Relaxed surfaces of CaBiYSe4 (Pnma)

Miller indices refer to the conventional cell with roughly a = 13.6 Å, b = 4.1 Å, c = 13.8 Å. A slab's termination, or an adsorbate's site, needn't be the most stable one. Unless it was free, the lattice is the bulk crystal's, which may come from another functional.

A (001) slab (4 Bi, 4 Ca, 16 Se and 4 Y atoms), relaxed in r2SCAN:
28
Lattice="4.0837 0 0 0 13.714 0 0 0 28.6137" pbc="T T F"
Se 1.021 4.169 7.365
Bi 3.063 5.812 8.635
Se 3.063 0.669 8.837
Se 1.021 7.828 9.075
Y 1.021 2.543 9.501
Ca 1.021 12.619 9.813
Se 3.063 10.805 10.817
Se 3.063 4.067 10.863
Y 1.021 8.842 11.613
Se 1.021 0.363 12.386
Se 3.063 7.282 12.756
Ca 1.021 5.13 13.105
Bi 3.063 12.246 13.313
Se 1.021 10.277 14.15
Se 3.063 3.437 14.463
Bi 1.021 1.468 15.301
Ca 3.063 8.584 15.509
Se 1.021 6.432 15.857
Se 3.063 13.351 16.228
Y 3.063 4.871 17.001
Se 1.021 2.909 17.797
Se 1.021 9.647 17.751
Ca 3.063 1.095 18.801
Y 3.063 11.171 19.112
Se 3.063 5.886 19.539
Se 1.021 13.045 19.776
Bi 1.021 7.902 19.979
Se 3.063 9.545 21.248
